Relaxed structures from a DFT study of one Cd atom on free-standing graphene with a six-atom hole (one ring) whose 6 rim atoms are replaced by N

They can include metastable forms and reference structures, such as a clean host or a free molecule. Learned potentials proposed many of the starting structures, and made any amorphous part.

A slab (C60CdN6), relaxed in r2SCAN+rVV10:
67
Lattice="14.7285 0 0 -7.3642 12.7552 0 0 0 14" pbc="T T F"
C 3.603 0.748 5.326
C 6.115 0.711 5.335
C 8.585 0.711 5.342
C 11.097 0.748 5.34
N 2.446 1.425 5.327
C 4.871 1.416 5.339
C 7.35 1.415 5.348
C 9.828 1.416 5.348
N 12.254 1.425 5.338
N -0.014 2.846 5.334
C 2.438 2.765 5.334
C 12.262 2.765 5.341
C -1.179 3.509 5.333
C 1.15 3.508 5.33
C 3.651 3.53 5.344
C 11.049 3.53 5.349
C -1.235 4.941 5.323
C 1.206 4.941 5.322
C 3.662 4.959 5.341
C 11.038 4.959 5.342
C -2.467 5.666 5.325
C -0.014 5.658 5.315
C 2.438 5.666 5.326
C 4.889 5.677 5.349
C 9.811 5.677 5.349
C -2.475 7.087 5.312
C -0.014 7.089 5.305
C 2.446 7.087 5.318
C 4.897 7.098 5.341
C 9.803 7.098 5.336
C -3.702 7.805 5.315
C -1.241 7.8 5.3
C 1.212 7.8 5.306
C 3.673 7.805 5.326
C 6.129 7.823 5.343
C 8.571 7.823 5.339
C -3.713 9.234 5.303
C -1.243 9.217 5.294
C 1.215 9.218 5.304
C 3.685 9.234 5.322
C 6.185 9.256 5.334
C 8.514 9.255 5.326
C -2.483 9.933 5.293
C -0.014 9.924 5.3
C 2.454 9.933 5.314
N 7.35 9.918 5.326
C -4.927 9.999 5.311
C 4.898 9.999 5.33
N -4.918 11.339 5.311
C -2.493 11.348 5.303
C -0.014 11.349 5.311
C 2.464 11.348 5.322
N 4.889 11.339 5.334
C -3.762 12.017 5.311
C 3.733 12.016 5.332
C -1.249 12.053 5.315
C 1.221 12.053 5.324
C 4.882 2.831 5.35
C 7.35 2.84 5.361
C 9.818 2.831 5.356
C 6.121 3.547 5.36
C 8.579 3.547 5.362
C 6.124 4.964 5.36
C 8.576 4.964 5.361
C 7.35 5.675 5.36
C 7.35 7.106 5.35
Cd -3.766 10.663 8.707

A slab (C60CdN6, net moment 1 μB), relaxed in r2SCAN+rVV10:
67
Lattice="14.7285 0 0 -7.3642 12.7552 0 0 0 14" pbc="T T F"
C 3.62 0.738 0.018
C 6.132 0.709 0.021
C 8.609 0.707 0.022
C 11.105 0.721 0.019
N 2.456 1.414 0.017
C 4.89 1.412 0.018
C 7.368 1.417 0.02
C 9.848 1.407 0.02
N 12.295 1.4 0.018
N 0.008 2.813 0.017
C 2.456 2.76 0.017
C 4.905 2.828 0.016
C 7.372 2.833 0.017
C 9.84 2.827 0.018
C 12.304 2.764 0.017
C -1.166 3.495 0.018
C 1.177 3.487 0.018
C 3.67 3.526 0.016
C 6.14 3.543 0.016
C 8.609 3.54 0.017
C 11.082 3.522 0.017
C -1.213 4.933 0.02
C 1.229 4.927 0.02
C 11.066 4.949 0.017
C 3.685 4.951 0.017
C 6.143 4.963 0.015
C 8.604 4.966 0.015
C -2.44 5.659 0.02
C 0.009 5.651 0.022
C 2.457 5.655 0.02
C 4.914 5.671 0.015
C 7.373 5.68 0.015
C 9.83 5.675 0.016
C -2.449 7.087 0.022
C 0.01 7.079 0.025
C 2.467 7.082 0.022
C 4.922 7.098 0.016
C 7.372 7.106 0.014
C 9.821 7.105 0.016
C -3.681 7.81 0.019
C -1.222 7.795 0.025
C 1.237 7.792 0.025
C 3.699 7.805 0.02
C 6.148 7.825 0.015
C 8.591 7.833 0.015
C -3.695 9.232 0.02
C -1.224 9.216 0.026
C 1.244 9.217 0.027
C 3.715 9.232 0.022
C 6.193 9.259 0.017
C 8.539 9.277 0.016
C -2.462 9.931 0.023
C 0.006 9.925 0.027
C 2.472 9.928 0.025
N 7.364 9.95 0.017
C -4.913 10.001 0.017
C 4.932 9.984 0.019
N -4.908 11.347 0.016
C -2.473 11.348 0.022
C 0.004 11.341 0.026
C 2.484 11.348 0.024
N 4.925 11.348 0.019
C -3.746 12.023 0.019
C -1.235 12.049 0.024
C 3.738 12.034 0.021
C 1.242 12.05 0.025
Cd 6.798 12.694 0.019

A slab (C60CdN6, net moment 1 μB), relaxed in r2SCAN+rVV10:
67
Lattice="14.7285 0 0 -7.3642 12.7552 0 0 0 14" pbc="T T F"
Cd -0.256 0.516 6.998
C 3.598 0.727 7.002
C 6.119 0.702 7.001
C 8.608 0.702 6.997
C 11.118 0.722 6.993
N 2.428 1.407 6.997
C 4.873 1.403 7
C 7.362 1.409 6.998
C 9.851 1.402 6.993
N 12.294 1.413 6.99
N -0.005 2.819 6.987
C 2.44 2.766 6.994
C 4.893 2.822 6.997
C 7.363 2.826 6.996
C 9.832 2.825 6.991
C 12.289 2.783 6.988
C -1.191 3.505 6.987
C 1.18 3.495 6.99
C 3.658 3.523 6.996
C 6.129 3.535 6.997
C 8.599 3.534 6.994
C 11.067 3.528 6.99
C -1.224 4.934 6.991
C 1.224 4.925 6.993
C 3.675 4.947 6.997
C 6.135 4.958 7
C 8.594 4.959 6.998
C 11.054 4.951 6.994
C -2.453 5.659 6.995
C 0 5.654 6.994
C 2.452 5.653 6.997
C 4.907 5.669 7.001
C 7.364 5.671 7.002
C 9.819 5.671 6.999
C -2.458 7.085 7.002
C 0.002 7.074 7
C 2.462 7.082 7.001
C 4.917 7.094 7.005
C 7.365 7.098 7.007
C 9.814 7.095 7.006
C -3.69 7.804 7.007
C -1.23 7.792 7.004
C 1.232 7.792 7.003
C 3.693 7.805 7.005
C 6.143 7.819 7.008
C 8.585 7.819 7.01
C -3.703 9.227 7.011
C -1.231 9.211 7.008
C 1.237 9.211 7.006
C 3.71 9.232 7.006
C 6.2 9.253 7.01
C 8.533 9.256 7.013
C -2.469 9.926 7.011
C 0 9.921 7.007
C 2.472 9.927 7.005
N 7.365 9.926 7.012
C -4.923 9.992 7.013
C 4.931 9.997 7.007
N -4.918 11.336 7.011
C -2.481 11.343 7.009
C 0 11.337 7.006
C 2.483 11.344 7.003
N 4.93 11.347 7.003
C -3.756 12.014 7.008
C -1.242 12.043 7.006
C 1.24 12.044 7.002
C 3.751 12.022 7

A slab (C60N6), relaxed in r2SCAN+rVV10:
66
Lattice="14.7285 0 0 -7.3642 12.7552 0 0 0 14" pbc="T T F"
C 6.119 0.745 0.039
C 8.59 0.745 0.027
C 3.607 0.782 0.048
C 11.102 0.782 0.022
C 4.876 1.45 0.042
C 7.354 1.449 0.029
C 9.833 1.45 0.02
N 12.258 1.459 0.027
C 2.442 2.799 0.049
C 12.267 2.799 0.03
N -0.01 2.88 0.046
C 4.886 2.865 0.036
C 7.354 2.874 0.022
C 9.823 2.865 0.017
C -1.174 3.543 0.041
C 3.655 3.564 0.041
C 6.126 3.581 0.024
C 8.583 3.581 0.016
C 11.054 3.564 0.022
C -1.23 4.975 0.044
C 3.667 4.993 0.036
C 6.128 4.998 0.019
C 8.581 4.998 0.013
C 11.042 4.993 0.024
C -2.463 5.7 0.037
C -0.01 5.692 0.05
C 2.443 5.7 0.044
C 4.894 5.711 0.024
C 7.354 5.709 0.012
C 9.815 5.711 0.017
C -2.471 7.121 0.041
C -0.01 7.123 0.049
C 2.451 7.121 0.039
C 4.902 7.132 0.02
C 7.354 7.14 0.01
C 9.807 7.132 0.02
C -3.698 7.839 0.033
C -1.236 7.834 0.049
C 1.216 7.834 0.045
C 3.678 7.839 0.028
C 6.134 7.857 0.012
C 8.575 7.857 0.015
C -3.709 9.268 0.039
C -1.239 9.251 0.05
C 1.219 9.252 0.042
C 3.689 9.268 0.026
C 6.19 9.29 0.014
C 8.519 9.29 0.02
C -4.922 10.033 0.033
C -2.479 9.967 0.048
C -0.01 9.958 0.047
C 2.458 9.967 0.033
C 4.902 10.033 0.017
N 7.354 9.952 0.017
N -4.914 11.373 0.039
C -2.489 11.382 0.049
C -0.01 11.383 0.043
C 2.469 11.382 0.029
N 4.894 11.373 0.016
C -3.757 12.05 0.047
C -1.245 12.087 0.046
C 1.225 12.087 0.034
C 3.737 12.05 0.021
N 2.451 1.459 0.052
C 1.155 3.542 0.05
C 1.211 4.976 0.05
